Relaxed surfaces of Li3Cs3RbTe3 (P4/nmm)

Miller indices refer to the conventional cell with roughly a = 5.0 Å, c = 31.1 Å. A slab's termination, or an adsorbate's site, needn't be the most stable one. Unless it was free, the lattice is the bulk crystal's, which may come from another functional.

A (001) slab (6 Cs, 6 Li, 2 Rb and 6 Te atoms), relaxed in r2SCAN+rVV10 with the first 13 atoms held:
20
Lattice="5.0505 0 0 0 5.0505 0 0 0 44.4418" pbc="T T F"
Cs 3.788 3.788 13.611
Rb 1.263 1.263 16.621
Cs 3.788 3.788 19.626
Te 1.263 1.263 20.89
Li 3.788 1.263 22.339
Li 1.263 3.788 22.339
Te 3.788 3.788 23.773
Cs 1.263 1.263 25.139
Cs 3.788 3.788 27.733
Te 1.263 1.263 29.099
Li 3.788 1.263 30.534
Li 1.263 3.788 30.534
Te 3.788 3.788 31.983
Cs 1.263 1.263 8.137
Te 3.788 3.788 9.466
Li 3.788 1.263 10.906
Li 1.263 3.788 10.906
Te 1.263 1.263 12.351
Cs 1.263 1.263 33.245
Rb 3.788 3.788 36.228

A (101) slab (18 Cs, 18 Li, 6 Rb and 18 Te atoms), relaxed in r2SCAN+rVV10 with the first 24 atoms held:
60
Lattice="5.0505 0 0 0 31.4792 0 0 0 31.0279" pbc="T T F"
Li 1.263 2.626 12.433
Cs 3.788 5.304 12.868
Cs 1.263 22.934 13.175
Li 3.788 25.612 13.61
Cs 3.788 11.241 13.833
Te 1.263 27.028 13.84
Li 1.263 13.916 14.268
Te 3.788 15.351 14.501
Cs 1.263 30.936 14.476
Li 3.788 2.221 14.925
Te 1.263 3.651 15.158
Rb 3.788 19.562 15.185
Rb 1.263 7.865 15.843
Te 3.788 23.776 15.87
Li 1.263 25.207 16.103
Te 1.263 12.076 16.527
Cs 3.788 27.971 16.552
Li 3.788 13.511 16.76
Te 3.788 0.4 17.187
Cs 1.263 16.187 17.195
Li 1.263 1.816 17.418
Cs 3.788 4.493 17.853
Cs 1.263 22.124 18.16
Li 3.788 24.801 18.595
Rb 3.788 19.072 8.078
Cs 1.263 24.047 8.217
Rb 1.263 7.275 8.652
Cs 3.788 12.046 8.957
Te 1.263 27.924 8.988
Li 3.788 26.89 9.132
Cs 1.263 0.259 9.326
Te 3.788 15.907 9.492
Li 1.263 14.928 9.717
Te 1.263 4.125 10.084
Li 3.788 3.16 10.295
Te 3.788 24.704 10.892
Li 1.263 26.134 11.166
Te 1.263 12.91 11.586
Cs 3.788 28.88 11.743
Li 3.788 14.339 11.845
Te 3.788 1.158 12.194
Cs 1.263 17.154 12.213
Cs 3.788 10.273 18.815
Te 1.263 26.269 18.834
Li 1.263 13.089 19.183
Cs 1.263 30.027 19.285
Te 3.788 14.518 19.442
Li 3.788 1.294 19.862
Te 1.263 2.724 20.136
Li 1.263 24.268 20.733
Te 3.788 23.302 20.943
Li 3.788 12.499 21.311
Te 1.263 11.521 21.536
Cs 3.788 27.168 21.702
Li 1.263 0.538 21.896
Te 3.788 30.983 22.04
Cs 1.263 15.382 22.07
Rb 3.788 20.153 22.376
Cs 3.788 3.381 22.811
Rb 1.263 8.356 22.95

A (113) slab (24 Cs, 24 Li, 8 Rb and 24 Te atoms), relaxed in r2SCAN+rVV10 with the first 30 atoms held:
80
Lattice="7.1425 0 0 3.5713 32.8667 0 0 0 29.6449" pbc="T T F"
Cs 7.143 28.73 12.712
Li 1.786 1.545 12.782
Li 5.357 1.545 12.782
Rb 3.571 7.533 12.958
Li 1.786 13.523 13.134
Li 5.357 13.523 13.134
Rb 3.571 19.513 13.311
Li 5.357 25.501 13.487
Li 8.928 25.501 13.487
Cs 3.571 31.182 13.557
Cs 7.143 10.378 13.939
Te 7.143 32.474 14.002
Te 3.571 11.567 14.349
Cs 7.143 22.354 14.291
Te 3.571 23.549 14.702
Te 7.143 2.333 14.942
Te 7.143 14.315 15.296
Cs 3.571 3.528 15.354
Te 7.143 26.275 15.642
Cs 3.571 15.503 15.706
Cs 3.571 27.566 16.088
Li 1.786 0.381 16.158
Li 5.357 0.381 16.158
Rb 7.143 6.369 16.334
Li 1.786 12.359 16.511
Li 5.357 12.359 16.511
Rb 7.143 18.349 16.687
Li 5.357 24.336 16.863
Li 8.928 24.336 16.863
Cs 7.143 30.018 16.933
Cs 3.571 5.598 8.137
Cs 3.571 17.629 8.501
Te 7.143 4.779 8.556
Te 7.143 16.831 8.922
Cs 3.571 29.841 8.887
Te 7.143 28.637 9.046
Rb 7.143 8.384 9.387
Li 1.442 2.848 9.797
Li 5.7 2.848 9.797
Rb 7.143 20.425 9.765
Li 5.708 14.881 10.147
Li 8.577 14.881 10.147
Cs 7.143 32.352 10.068
Li 5.685 26.757 10.325
Li 8.6 26.757 10.325
Cs 3.571 11.592 10.49
Te 7.143 0.67 10.664
Cs 3.571 23.523 10.86
Te 7.143 12.7 10.997
Te 7.143 24.643 11.341
Te 3.571 3.434 11.468
Te 3.571 15.439 11.823
Te 3.571 27.373 12.093
Cs 7.143 4.915 12.269
Cs 7.143 16.903 12.636
Cs 3.571 8.979 17.009
Cs 3.571 20.967 17.375
Te 3.571 31.375 17.552
Te 7.143 10.443 17.822
Te 7.143 22.447 18.176
Te 3.571 1.238 18.304
Te 3.571 13.182 18.648
Cs 7.143 2.359 18.785
Te 3.571 25.211 18.981
Cs 7.143 14.29 19.155
Li 5.685 31.991 19.32
Li 8.6 31.991 19.32
Li 2.136 11.001 19.498
Li 5.006 11.001 19.498
Cs 7.143 26.396 19.577
Li 5.014 23.034 19.848
Li 9.272 23.034 19.848
Rb 3.571 5.457 19.88
Rb 3.571 17.497 20.258
Te 7.143 30.112 20.599
Te 3.571 9.051 20.723
Cs 3.571 28.908 20.758
Cs 7.143 8.252 21.144
Te 3.571 21.102 21.088
Cs 7.143 20.284 21.508

A (112) slab (18 Cs, 18 Li, 6 Rb and 18 Te atoms), relaxed in r2SCAN+rVV10 with the first 28 atoms held:
60
Lattice="7.1425 0 0 0 31.8818 0 0 0 27.8167" pbc="T T F"
Te 3.571 4.205 11.67
Rb 3.571 20.315 11.709
Cs 0 5.437 11.954
Li 1.786 14.341 12.168
Li 5.357 14.341 12.168
Cs 0 23.245 12.383
Rb 3.571 8.366 12.627
Te 3.571 24.476 12.666
Li 1.786 2.393 13.086
Li 5.357 2.393 13.086
Cs 0 11.299 13.301
Te 0 27.286 13.312
Te 3.571 12.524 13.583
Cs 3.571 28.618 13.618
Te 0 15.357 14.234
Cs 0 31.145 14.199
Te 3.571 0.595 14.505
Cs 3.571 16.582 14.516
Li 1.786 25.488 14.731
Li 5.357 25.488 14.731
Te 0 3.405 15.151
Rb 0 19.515 15.19
Cs 3.571 4.637 15.434
Li 1.786 13.541 15.649
Li 5.357 13.541 15.649
Cs 3.571 22.445 15.863
Rb 0 7.566 16.107
Te 0 23.676 16.146
Cs 3.571 6.023 8.026
Te 0 5.002 8.343
Rb 0 9.642 9.137
Cs 3.571 13.235 9.106
Cs 0 29.369 9.705
Li 1.483 3.323 9.871
Li 5.66 3.323 9.871
Te 3.571 28.157 9.985
Te 0 13.121 10.192
Cs 0 16.912 10.16
Cs 3.571 0.054 10.619
Te 3.571 16.436 10.98
Te 0 1.316 11.064
Li 2.082 26.476 11.497
Li 5.061 26.476 11.497
Li 1.487 1.418 16.313
Li 5.656 1.418 16.313
Cs 3.571 10.315 16.591
Te 3.571 26.598 16.728
Te 0 11.615 17.229
Cs 0 27.876 17.175
Te 0 31.617 17.835
Te 3.571 14.476 17.879
Cs 0 16.138 17.939
Li 2.077 24.629 17.9
Li 5.066 24.629 17.9
Cs 3.571 30.433 18.108
Li 1.764 12.825 18.69
Li 5.378 12.825 18.69
Rb 3.571 19.424 19.205
Te 3.571 23.059 19.521
Cs 0 22.115 19.934

A (201) slab (30 Cs, 30 Li, 10 Rb and 30 Te atoms), relaxed in r2SCAN+rVV10 with the first 40 atoms held:
100
Lattice="5.0505 0 0 0 62.3477 0 0 0 29.4039" pbc="T T F"
Cs 1.263 31.75 12.29
Te 3.788 1.938 12.401
Li 1.263 3.368 12.517
Li 3.788 34.542 12.517
Te 1.263 35.986 12.634
Cs 3.788 6.072 12.737
Rb 1.263 40.241 12.98
Cs 3.788 12.067 13.224
Te 1.263 44.494 13.326
Li 1.263 14.769 13.443
Li 3.788 45.943 13.443
Te 3.788 16.218 13.561
Cs 1.263 48.644 13.663
Rb 3.788 20.47 13.907
Cs 1.263 54.64 14.15
Te 3.788 24.725 14.253
Li 1.263 26.169 14.37
Li 3.788 57.343 14.37
Te 1.263 58.773 14.486
Cs 3.788 28.961 14.597
Cs 1.263 0.372 14.807
Te 3.788 32.907 14.918
Li 3.788 3.163 15.034
Li 1.263 34.337 15.034
Te 1.263 4.608 15.151
Cs 3.788 37.041 15.254
Rb 1.263 8.863 15.497
Cs 3.788 43.036 15.741
Te 1.263 13.115 15.843
Li 3.788 14.564 15.96
Li 1.263 45.738 15.96
Te 3.788 47.187 16.078
Cs 1.263 17.266 16.18
Rb 3.788 51.439 16.424
Cs 1.263 23.261 16.667
Te 3.788 55.694 16.77
Li 3.788 25.965 16.887
Li 1.263 57.139 16.887
Te 1.263 27.395 17.003
Cs 3.788 59.93 17.114
Cs 3.788 13.049 8.101
Rb 3.788 20.859 8.466
Te 3.788 17.034 8.657
Li 1.263 15.965 8.838
Rb 1.263 8.129 9.109
Cs 1.263 55.436 9.098
Te 3.788 25.054 9.294
Cs 3.788 29.248 9.367
Cs 1.263 0.823 9.601
Li 1.263 26.063 9.635
Te 1.263 59.326 9.593
Li 3.788 58.307 9.822
Te 3.788 33.33 9.932
Cs 3.788 37.205 10.046
Te 1.263 4.739 10.059
Rb 3.788 50.794 10.192
Li 3.788 3.794 10.324
Li 1.263 34.303 10.33
Cs 3.788 43.549 10.598
Te 1.263 13.82 10.713
Li 3.788 15.247 10.934
Te 3.788 47.344 11.006
Li 1.263 46.394 11.271
Cs 1.263 17.958 11.396
Cs 1.263 23.483 11.708
Te 3.788 56.235 11.718
Li 3.788 26.309 11.821
Te 1.263 27.845 11.901
Li 1.263 57.693 11.9
Cs 3.788 60.485 12.267
Cs 1.263 31.195 17.137
Te 3.788 1.487 17.503
Li 3.788 33.988 17.504
Li 1.263 3.023 17.583
Cs 3.788 5.849 17.695
Te 1.263 35.445 17.686
Cs 3.788 11.375 18.008
Li 3.788 45.287 18.132
Te 1.263 44.336 18.398
Li 1.263 14.086 18.469
Te 3.788 15.513 18.691
Cs 1.263 48.132 18.806
Li 1.263 25.539 19.08
Li 3.788 57.378 19.074
Rb 1.263 40.886 19.211
Te 3.788 24.594 19.345
Cs 1.263 54.476 19.358
Te 1.263 58.35 19.472
Li 1.263 33.374 19.582
Li 3.788 3.27 19.769
Cs 3.788 28.51 19.803
Te 3.788 32.354 19.811
Cs 1.263 0.084 20.037
Te 1.263 4.279 20.11
Rb 3.788 21.203 20.295
Cs 3.788 36.244 20.306
Li 3.788 13.368 20.566
Te 1.263 12.298 20.747
Rb 1.263 8.474 20.938
Cs 1.263 16.283 21.303

A (102) slab (18 Cs, 18 Li, 6 Rb and 18 Te atoms), relaxed in r2SCAN+rVV10 with the first 28 atoms held:
60
Lattice="5.0505 0 0 0 32.6721 0 0 0 31.8173" pbc="T T F"
Cs 1.263 28.831 12.707
Te 3.788 21.542 12.993
Cs 1.263 13.839 13.144
Li 1.263 22.92 13.441
Li 3.788 31.494 13.573
Cs 3.788 7.903 13.87
Te 1.263 0.2 14.021
Cs 3.788 25.583 14.307
Li 1.263 10.481 14.708
Cs 1.263 19.56 15.004
Te 3.788 11.863 15.157
Rb 1.263 4.26 15.341
Te 3.788 29.349 15.531
Li 3.788 22.139 15.843
Li 1.263 30.713 15.975
Te 1.263 23.503 16.286
Rb 3.788 15.92 16.476
Te 1.263 8.317 16.66
Cs 3.788 0.621 16.813
Li 3.788 9.7 17.109
Cs 1.263 27.269 17.51
Te 3.788 19.98 17.796
Cs 1.263 12.278 17.947
Li 1.263 21.359 18.244
Li 3.788 29.933 18.376
Cs 3.788 6.341 18.673
Te 1.263 31.311 18.824
Cs 3.788 24.022 19.11
Te 3.788 23.378 8.375
Cs 3.788 9.938 8.862
Li 1.263 24.189 8.926
Cs 3.788 27.148 9.324
Cs 1.263 21.088 10.024
Li 1.263 12.389 10.302
Te 3.788 13.407 10.331
Rb 1.263 6.294 10.431
Te 3.788 30.937 10.78
Li 3.788 23.779 11.084
Rb 3.788 17.061 11.195
Li 1.263 31.751 11.391
Te 1.263 25.207 11.56
Cs 3.788 1.897 11.716
Te 1.263 9.922 11.734
Li 3.788 11.306 12.294
Li 1.263 8.875 19.524
Te 3.788 10.258 20.084
Cs 1.263 18.283 20.102
Te 3.788 27.645 20.257
Li 3.788 21.102 20.426
Rb 1.263 3.119 20.623
Li 1.263 29.074 20.734
Te 1.263 21.916 21.037
Rb 3.788 13.887 21.386
Te 1.263 6.774 21.486
Li 3.788 7.791 21.515
Cs 3.788 31.764 21.794
Cs 1.263 25.705 22.494
Li 3.788 28.663 22.891
Cs 1.263 10.243 22.955
Te 1.263 29.474 23.442

A (100) slab (18 Cs, 18 Li, 6 Rb and 18 Te atoms), relaxed in r2SCAN+rVV10 with the first 20 atoms held:
60
Lattice="5.0505 0 0 0 31.0714 0 0 0 29.0063" pbc="T T F"
Te 1.263 2.663 13.241
Li 3.788 4.097 13.241
Cs 1.263 6.81 13.241
Cs 1.263 12.825 13.241
Li 3.788 15.536 13.241
Te 1.263 16.989 13.241
Rb 1.263 21.256 13.241
Te 1.263 25.525 13.241
Li 3.788 26.974 13.241
Cs 1.263 29.775 13.241
Cs 3.788 1.297 15.766
Li 1.263 4.097 15.766
Te 3.788 5.547 15.766
Rb 3.788 9.816 15.766
Te 3.788 14.082 15.766
Li 1.263 15.536 15.766
Cs 3.788 18.246 15.766
Cs 3.788 24.261 15.766
Li 1.263 26.974 15.766
Te 3.788 28.409 15.766
Rb 1.263 21.42 7.815
Cs 1.263 13.444 7.854
Cs 1.263 6.341 7.984
Cs 1.263 29.544 7.978
Te 1.263 17.3 8.322
Te 1.263 25.339 8.278
Te 1.263 2.429 8.35
Li 3.788 26.379 8.526
Li 3.788 3.46 8.648
Li 3.788 16.263 8.605
Rb 3.788 10.056 10.389
Te 3.788 5.472 10.634
Te 3.788 14.172 10.578
Te 3.788 28.341 10.627
Li 1.263 3.96 10.731
Li 1.263 15.714 10.712
Li 1.263 26.844 10.687
Cs 3.788 1.066 10.889
Cs 3.788 18.56 10.908
Cs 3.788 24.045 10.867
Cs 1.263 7.027 18.139
Cs 1.263 12.511 18.098
Cs 1.263 30.006 18.117
Li 3.788 4.228 18.319
Li 3.788 15.357 18.295
Li 3.788 27.112 18.275
Te 1.263 2.731 18.379
Te 1.263 16.899 18.429
Te 1.263 25.599 18.373
Rb 1.263 21.015 18.617
Li 1.263 14.808 20.402
Li 1.263 27.611 20.359
Li 1.263 4.692 20.48
Te 3.788 5.733 20.728
Te 3.788 13.772 20.684
Te 3.788 28.642 20.656
Cs 3.788 1.527 21.028
Cs 3.788 24.731 21.023
Rb 3.788 9.652 21.192
Cs 3.788 17.627 21.152

A (111) slab (18 Cs, 18 Li, 6 Rb and 18 Te atoms), relaxed in r2SCAN+rVV10 with the first 23 atoms held:
60
Lattice="7.1425 0 0 3.5713 31.276 0 0 0 28.3298" pbc="T T F"
Cs 3.571 23.491 12.266
Te 7.143 24.746 12.411
Te 3.571 27.611 12.74
Cs 7.143 28.968 12.896
Li 1.786 14.619 13.044
Li 5.357 14.619 13.044
Cs 7.143 0.269 13.192
Te 3.571 1.626 13.348
Te 7.143 4.491 13.677
Cs 3.571 5.746 13.822
Rb 7.143 8.732 14.165
Li 5.357 25.982 14.35
Li 8.928 25.982 14.35
Cs 3.571 11.722 14.508
Te 7.143 12.97 14.652
Te 3.571 15.859 14.984
Cs 7.143 17.107 15.127
Li 1.786 2.847 15.286
Li 5.357 2.847 15.286
Rb 3.571 20.097 15.471
Cs 7.143 23.083 15.814
Te 3.571 24.338 15.959
Te 7.143 27.203 16.288
Li 1.764 3.535 8.755
Li 5.379 3.535 8.755
Cs 3.571 29.085 8.89
Te 7.143 28.003 9.299
Te 7.143 1.871 9.64
Cs 3.571 0.411 9.768
Te 3.571 4.864 10.018
Cs 7.143 13.025 10.215
Cs 7.143 6.416 10.431
Rb 3.571 9.857 10.367
Cs 3.571 16.914 10.732
Li 5.654 26.571 11.061
Li 8.631 26.571 11.061
Te 3.571 13.256 11.235
Te 7.143 16.449 11.61
Rb 7.143 20.02 11.675
Li 1.789 3.222 11.924
Li 5.353 3.222 11.924
Li 1.787 14.232 16.436
Li 5.356 14.232 16.436
Te 7.143 1.039 16.649
Cs 3.571 28.6 16.582
Te 3.571 4.155 17.097
Cs 3.571 0.33 17.415
Li 5.642 25.409 17.64
Li 8.643 25.409 17.64
Rb 3.571 7.554 17.932
Cs 7.143 11.054 17.88
Cs 7.143 4.339 18.2
Te 3.571 12.526 18.309
Te 7.143 15.457 18.639
Cs 3.571 17.013 18.569
Rb 7.143 20.356 19.436
Te 7.143 23.984 19.411
Li 1.788 13.87 19.591
Li 5.354 13.87 19.591
Cs 3.571 23.132 19.912

A (111) slab (30 Cs, 30 Li, 10 Rb and 30 Te atoms), relaxed in r2SCAN+rVV10 with the first 23 atoms held:
100
Lattice="7.1425 0 0 3.5713 31.276 0 0 0 35.4256" pbc="T T F"
Cs 7.143 23.083 15.814
Te 3.571 24.338 15.959
Te 7.143 27.203 16.288
Cs 3.571 28.56 16.444
Li 1.786 14.211 16.592
Li 5.357 14.211 16.592
Cs 7.143 31.137 16.74
Te 7.143 1.218 16.896
Te 3.571 4.083 17.225
Cs 7.143 5.338 17.369
Rb 3.571 8.324 17.713
Li 5.357 25.574 17.898
Li 8.928 25.574 17.898
Cs 7.143 11.314 18.056
Te 3.571 12.563 18.2
Te 7.143 15.451 18.532
Cs 3.571 16.7 18.675
Li 1.786 2.439 18.834
Li 5.357 2.439 18.834
Rb 7.143 19.69 19.019
Cs 3.571 22.675 19.362
Te 7.143 23.931 19.506
Te 3.571 26.795 19.836
Li 1.718 3.544 8.765
Li 5.424 3.544 8.765
Cs 3.571 29.004 8.923
Te 7.143 28.021 9.423
Cs 3.571 0.403 9.683
Te 7.143 1.817 9.676
Te 3.571 4.799 10.061
Cs 7.143 13.314 10.143
Rb 3.571 10.057 10.196
Cs 7.143 6.481 10.483
Cs 3.571 17.044 10.641
Li 5.693 26.515 11.117
Li 8.592 26.515 11.117
Te 3.571 13.404 11.187
Te 7.143 16.695 11.641
Rb 7.143 20.258 11.671
Li 1.805 3.178 11.851
Li 5.338 3.178 11.851
Cs 3.571 23.455 12.268
Te 7.143 24.643 12.465
Te 3.571 27.522 12.626
Li 1.792 14.793 13.041
Li 5.351 14.793 13.041
Cs 7.143 29.06 13.076
Cs 7.143 0.192 13.227
Te 3.571 1.588 13.315
Te 7.143 4.368 13.591
Cs 3.571 5.854 13.846
Rb 7.143 9.636 13.799
Li 5.357 25.934 14.401
Li 8.928 25.934 14.401
Cs 3.571 11.832 14.484
Te 7.143 13.118 14.639
Te 3.571 15.89 15.029
Rb 3.571 19.553 15.048
Cs 7.143 17.164 15.232
Li 1.784 2.833 15.331
Li 5.359 2.833 15.331
Cs 7.143 28.289 20.026
Li 1.783 13.815 20.124
Li 5.359 13.815 20.124
Cs 3.571 30.693 20.211
Te 3.571 0.822 20.368
Te 7.143 3.616 20.708
Cs 3.571 4.85 20.928
Li 5.375 25.259 21.41
Li 8.91 25.259 21.41
Cs 3.571 10.791 21.571
Rb 7.143 7.026 21.668
Te 7.143 12.212 21.796
Te 3.571 15.01 22.12
Cs 7.143 16.427 22.207
Li 1.759 1.976 22.374
Li 5.384 1.976 22.374
Cs 7.143 22.151 22.756
Rb 3.571 19.891 22.941
Te 3.571 23.658 23.185
Te 7.143 26.512 23.287
Li 1.787 13.428 23.563
Li 5.356 13.428 23.563
Cs 3.571 27.79 23.647
Te 7.143 0.182 23.72
Te 3.571 3.303 24.237
Cs 7.143 30.71 24.389
Li 5.696 24.675 24.656
Li 8.589 24.675 24.656
Cs 7.143 10.197 24.928
Rb 3.571 6.63 25.208
Cs 7.143 3.342 25.43
Te 3.571 11.715 25.383
Cs 3.571 16.27 25.644
Te 7.143 14.685 25.718
Te 7.143 23.178 26.39
Rb 7.143 19.604 26.595
Li 1.784 13.074 26.655
Li 5.358 13.074 26.655
Cs 3.571 22.577 27.086

A (110) slab (18 Cs, 18 Li, 6 Rb and 18 Te atoms), relaxed in r2SCAN+rVV10:
60
Lattice="7.1425 0 0 0 31.0714 0 0 0 27.0938" pbc="T T F"
Li 1.694 15.528 8.836
Li 1.847 4.116 8.858
Li 5.5 26.964 8.861
Rb 3.351 9.846 9.683
Rb 0.011 21.21 9.685
Cs 3.811 1.326 9.898
Cs 6.953 6.788 9.867
Cs 6.85 12.873 9.892
Cs 3.675 18.185 9.902
Cs 3.487 24.287 9.869
Cs 0.294 29.753 9.906
Te 3.465 5.721 10.04
Te 3.355 13.957 10.028
Te 0.031 17.096 10.03
Te 7.131 25.365 10.039
Te 0.142 2.606 10.053
Te 3.783 28.47 10.051
Li 5.361 4.154 11.798
Li 5.272 15.529 11.806
Li 1.866 26.922 11.791
Li 1.801 4.158 11.864
Li 1.698 15.525 11.86
Li 5.45 26.921 11.865
Cs 0.072 1.265 13.547
Te 3.635 2.674 13.547
Te 7.101 5.641 13.547
Cs 3.522 6.999 13.547
Rb 7.036 9.805 13.547
Cs 3.433 12.692 13.547
Te 7.008 14.042 13.547
Te 3.537 17.007 13.547
Cs 7.122 18.368 13.547
Rb 3.58 21.293 13.547
Cs 0.031 24.082 13.547
Te 3.609 25.437 13.547
Te 0.136 28.401 13.547
Cs 3.7 29.807 13.547
Li 1.801 4.158 15.23
Li 1.698 15.525 15.234
Li 5.45 26.921 15.229
Li 5.361 4.154 15.296
Li 5.272 15.529 15.287
Li 1.866 26.922 15.303
Te 0.142 2.606 17.041
Te 3.783 28.47 17.043
Te 3.465 5.721 17.054
Te 3.355 13.957 17.066
Te 0.031 17.096 17.064
Te 7.131 25.365 17.055
Cs 3.811 1.326 17.196
Cs 6.953 6.788 17.227
Cs 6.85 12.873 17.202
Cs 3.675 18.185 17.192
Cs 3.487 24.287 17.224
Cs 0.294 29.753 17.188
Rb 3.351 9.846 17.411
Rb 0.011 21.21 17.409
Li 1.847 4.116 18.235
Li 5.5 26.964 18.233
Li 1.694 15.528 18.258

A (112) slab (18 Cs, 18 Li, 6 Rb and 18 Te atoms), relaxed in r2SCAN+rVV10 with the first 24 atoms held:
60
Lattice="7.1425 0 0 0 31.8818 0 0 0 26.8215" pbc="T T F"
Te 0 31.677 11.445
Cs 0 15.782 11.455
Li 1.786 24.688 11.67
Li 5.357 24.688 11.67
Te 3.571 2.605 12.091
Rb 3.571 18.715 12.13
Cs 0 3.837 12.374
Li 1.786 12.741 12.588
Li 5.357 12.741 12.588
Cs 0 21.644 12.803
Rb 3.571 6.766 13.047
Te 3.571 22.876 13.086
Li 1.786 0.793 13.506
Li 5.357 0.793 13.506
Cs 0 9.699 13.721
Te 0 25.686 13.732
Te 3.571 10.924 14.003
Cs 3.571 27.018 14.038
Cs 0 29.545 14.619
Te 0 13.757 14.654
Cs 3.571 14.982 14.936
Te 3.571 30.877 14.925
Li 1.786 23.888 15.151
Li 5.357 23.888 15.151
Cs 3.573 4.27 8.291
Rb 6.978 20.092 8.372
Te 0.002 3.334 8.689
Li 5.359 25.424 8.741
Rb 0.001 6.968 9.071
Cs 3.387 22.552 9.285
Li 1.815 13.37 9.476
Li 5.328 13.37 9.476
Te 7.035 23.647 9.565
Li 1.506 1.75 10.296
Li 5.64 1.754 10.296
Cs 3.572 10.151 10.333
Te 0 11.737 10.336
Te 3.648 26.569 10.292
Cs 0.148 27.836 10.5
Te 3.572 14.513 10.999
Cs 3.598 30.384 11.046
Te 0.003 1.819 15.522
Cs 3.575 3.021 15.944
Rb 7.086 17.328 15.943
Li 1.822 11.925 16.137
Li 5.326 11.925 16.137
Cs 3.396 20.85 16.373
Te 7.042 22.019 16.529
Li 1.49 31.711 16.717
Li 5.684 31.706 16.726
Rb 0.003 6.464 16.851
Te 3.663 25.011 17.188
Te 0.003 9.961 17.322
Cs 0.163 26.23 17.603
Te 3.576 13.163 18.003
Li 5.381 23.28 18.038
Te 0.035 30.033 18.242
Cs 3.575 9.495 18.285
Cs 3.625 28.796 18.488
Cs 0.005 13.226 19.119
